Relaxed structures from a DFT study of Al(N(CH3)2)Br adsorbed on Al-terminated Al3Ta(110)

They can include metastable forms and reference structures, such as a clean host or a free molecule. Learned potentials proposed many of the starting structures, and made any amorphous part.

A slab (Al67BrC2H6NTa18), relaxed in rev-vdW-DF2 with the first 48 atoms held:
95
Lattice="10.8783 0 0 -2.7196 12.8247 0 0 0 25" pbc="T T F"
Al 1.36 2.138 6
Al 4.079 2.138 6
Al 6.799 2.138 6
Al 9.518 2.138 6
Al -1.36 6.412 6
Al 1.36 6.412 6
Al 4.079 6.412 6
Al 6.799 6.412 6
Al -1.36 10.687 6
Al 1.36 10.687 6
Al 4.079 10.687 6
Al 6.799 10.687 6
Al 0 0 7.36
Ta 2.72 0 7.36
Al 5.439 0 7.36
Ta 8.159 0 7.36
Ta 0 4.275 7.36
Al 2.72 4.275 7.36
Ta 5.439 4.275 7.36
Al 8.159 4.275 7.36
Al 0 8.55 7.36
Ta 2.72 8.55 7.36
Al 5.439 8.55 7.36
Ta 8.159 8.55 7.36
Al 1.36 2.138 8.72
Al 4.079 2.138 8.72
Al 6.799 2.138 8.72
Al 9.518 2.138 8.72
Al -1.36 6.412 8.72
Al 1.36 6.412 8.72
Al 4.079 6.412 8.72
Al 6.799 6.412 8.72
Al -1.36 10.687 8.72
Al 1.36 10.687 8.72
Al 4.079 10.687 8.72
Al 6.799 10.687 8.72
Ta 0 0 10.079
Al 2.72 0 10.079
Ta 5.439 0 10.079
Al 8.159 0 10.079
Al 0 4.275 10.079
Ta 2.72 4.275 10.079
Al 5.439 4.275 10.079
Ta 8.159 4.275 10.079
Ta 0 8.55 10.079
Al 2.72 8.55 10.079
Ta 5.439 8.55 10.079
Al 8.159 8.55 10.079
Al 1.361 2.135 11.413
Al 4.079 2.142 11.417
Al 6.802 2.137 11.415
Al 9.52 2.133 11.41
Al 1.363 6.42 11.392
Al 4.078 6.408 11.445
Al 6.795 6.406 11.394
Al 9.515 6.41 11.41
Al -1.362 10.691 11.412
Al 1.358 10.694 11.398
Al 4.079 10.685 11.413
Al 6.798 10.687 11.415
Ta 2.715 0.002 12.789
Ta 8.16 0.004 12.787
Ta 0.003 4.265 12.779
Ta 5.453 4.282 12.792
Ta 8.154 8.55 12.778
Ta 2.707 8.555 12.809
Al 5.438 0.011 13.025
Al 10.875 0.001 13.008
Al 2.733 4.29 13.031
Al 8.172 4.259 12.993
Al 5.441 8.511 12.979
Al -0.026 8.565 12.966
Al 1.303 6.375 13.99
Al 6.85 6.386 14.004
Al 1.327 10.719 14.035
Al 4.106 10.719 14.043
Al 1.364 2.139 14.052
Al 4.082 2.144 14.061
Al 6.797 2.145 14.055
Al 9.519 2.134 14.052
Al 9.517 6.413 14.053
Al -1.378 10.691 14.052
Al 6.798 10.681 14.055
Al 4.155 6.359 14.21
Al 2.724 8.379 15.435
N 3.917 6.998 16.134
H 5.592 8.315 16.154
H 2.383 5.584 16.565
C 5.13 7.538 16.785
C 3.302 5.987 17.022
H 5.874 6.739 16.952
H 3.999 5.146 17.184
Br 1.652 9.398 17.235
H 4.876 7.984 17.763
H 3.042 6.429 17.998

A slab (Al67BrC2H6NTa18), relaxed in rev-vdW-DF2 with the first 48 atoms held:
95
Lattice="10.8783 0 0 -2.7196 12.8247 0 0 0 25" pbc="T T F"
Al 1.36 2.138 6
Al 4.079 2.138 6
Al 6.799 2.138 6
Al 9.518 2.138 6
Al -1.36 6.412 6
Al 1.36 6.412 6
Al 4.079 6.412 6
Al 6.799 6.412 6
Al -1.36 10.687 6
Al 1.36 10.687 6
Al 4.079 10.687 6
Al 6.799 10.687 6
Al 0 0 7.36
Ta 2.72 0 7.36
Al 5.439 0 7.36
Ta 8.159 0 7.36
Ta 0 4.275 7.36
Al 2.72 4.275 7.36
Ta 5.439 4.275 7.36
Al 8.159 4.275 7.36
Al 0 8.55 7.36
Ta 2.72 8.55 7.36
Al 5.439 8.55 7.36
Ta 8.159 8.55 7.36
Al 1.36 2.138 8.72
Al 4.079 2.138 8.72
Al 6.799 2.138 8.72
Al 9.518 2.138 8.72
Al -1.36 6.412 8.72
Al 1.36 6.412 8.72
Al 4.079 6.412 8.72
Al 6.799 6.412 8.72
Al -1.36 10.687 8.72
Al 1.36 10.687 8.72
Al 4.079 10.687 8.72
Al 6.799 10.687 8.72
Ta 0 0 10.079
Al 2.72 0 10.079
Ta 5.439 0 10.079
Al 8.159 0 10.079
Al 0 4.275 10.079
Ta 2.72 4.275 10.079
Al 5.439 4.275 10.079
Ta 8.159 4.275 10.079
Ta 0 8.55 10.079
Al 2.72 8.55 10.079
Ta 5.439 8.55 10.079
Al 8.159 8.55 10.079
Al 1.358 2.145 11.393
Al 4.082 2.136 11.41
Al 6.802 2.131 11.393
Al 9.521 2.133 11.446
Al 1.36 6.418 11.399
Al 4.082 6.417 11.411
Al 6.801 6.413 11.415
Al 9.518 6.409 11.413
Al -1.362 10.687 11.418
Al 1.359 10.684 11.412
Al 4.078 10.686 11.413
Al 6.798 10.69 11.416
Ta 8.144 0.003 12.793
Ta 0.012 4.279 12.808
Ta 5.445 4.276 12.779
Ta 2.724 8.553 12.79
Ta 8.158 8.553 12.788
Ta -0.003 12.82 12.777
Al 10.866 0.015 13.03
Al 8.156 4.236 12.978
Al 2.746 4.29 12.965
Al 0 8.558 13.024
Al 5.443 8.552 13.011
Al 2.704 12.808 12.993
Al 1.416 2.102 13.992
Al 6.749 2.109 14.004
Al 1.395 6.445 14.035
Al 9.492 6.442 14.045
Al 4.082 2.139 14.054
Al 4.097 6.416 14.052
Al 6.799 6.405 14.055
Al -1.362 10.691 14.056
Al 1.357 10.684 14.056
Al 4.081 10.693 14.051
Al 6.797 10.695 14.058
Al 9.442 2.083 14.21
Al -0.004 4.101 15.437
N 9.679 2.723 16.133
H 8.004 4.041 16.15
H 0.328 1.303 16.567
C 8.464 3.265 16.782
H 7.719 2.465 16.948
C 10.289 1.71 17.023
H 9.587 0.873 17.185
Br 1.071 5.119 17.235
H 8.716 3.71 17.76
H -0.328 2.152 17.998

A slab (Al67BrC2H6NTa18), relaxed in rev-vdW-DF2 with the first 48 atoms held:
95
Lattice="10.8783 0 0 -2.7196 12.8247 0 0 0 25" pbc="T T F"
Al 1.36 2.138 6
Al 4.079 2.138 6
Al 6.799 2.138 6
Al 9.518 2.138 6
Al -1.36 6.412 6
Al 1.36 6.412 6
Al 4.079 6.412 6
Al 6.799 6.412 6
Al -1.36 10.687 6
Al 1.36 10.687 6
Al 4.079 10.687 6
Al 6.799 10.687 6
Al 0 0 7.36
Ta 2.72 0 7.36
Al 5.439 0 7.36
Ta 8.159 0 7.36
Ta 0 4.275 7.36
Al 2.72 4.275 7.36
Ta 5.439 4.275 7.36
Al 8.159 4.275 7.36
Al 0 8.55 7.36
Ta 2.72 8.55 7.36
Al 5.439 8.55 7.36
Ta 8.159 8.55 7.36
Al 1.36 2.138 8.72
Al 4.079 2.138 8.72
Al 6.799 2.138 8.72
Al 9.518 2.138 8.72
Al -1.36 6.412 8.72
Al 1.36 6.412 8.72
Al 4.079 6.412 8.72
Al 6.799 6.412 8.72
Al -1.36 10.687 8.72
Al 1.36 10.687 8.72
Al 4.079 10.687 8.72
Al 6.799 10.687 8.72
Ta 0 0 10.079
Al 2.72 0 10.079
Ta 5.439 0 10.079
Al 8.159 0 10.079
Al 0 4.275 10.079
Ta 2.72 4.275 10.079
Al 5.439 4.275 10.079
Ta 8.159 4.275 10.079
Ta 0 8.55 10.079
Al 2.72 8.55 10.079
Ta 5.439 8.55 10.079
Al 8.159 8.55 10.079
Al 1.358 2.134 11.386
Al 4.095 2.123 11.45
Al 6.801 2.142 11.406
Al 9.517 2.14 11.407
Al -1.357 6.412 11.416
Al 1.364 6.414 11.422
Al 4.084 6.411 11.44
Al 6.804 6.411 11.413
Al -1.361 10.69 11.417
Al 1.36 10.696 11.42
Al 4.074 10.689 11.417
Al 6.794 10.681 11.412
Ta 2.712 0.024 12.798
Al 2.759 4.227 12.792
Ta 0.016 4.284 12.817
Ta 5.464 4.272 12.762
Ta 2.716 8.556 12.783
Ta 8.153 8.554 12.788
Ta 5.431 12.821 12.788
Al 8.173 4.287 13.02
Al 5.431 8.548 13.015
Al -0.011 8.583 12.998
Al 8.14 12.796 12.985
Al 5.426 0.032 13.051
Al 1.316 2.085 13.984
Al 9.492 2.124 14.045
Al 6.808 2.156 14.029
Al 6.795 6.411 14.047
Al 4.04 6.386 14.127
Al 9.5 6.43 14.062
Al 1.361 6.48 14.082
Al -1.359 10.701 14.061
Al 1.356 10.702 14.067
Al 4.064 10.689 14.056
Al 6.792 10.684 14.056
Al 4.073 2.208 14.245
Al 2.403 4.329 15.437
N 3.673 2.933 16.099
H 5.335 4.263 16.183
H 2.179 1.463 16.52
C 4.824 3.53 16.822
C 3.047 1.936 17.003
H 5.55 2.743 17.095
H 3.775 1.141 17.242
Br 1.211 4.919 17.372
H 4.482 4.025 17.746
H 2.712 2.412 17.938
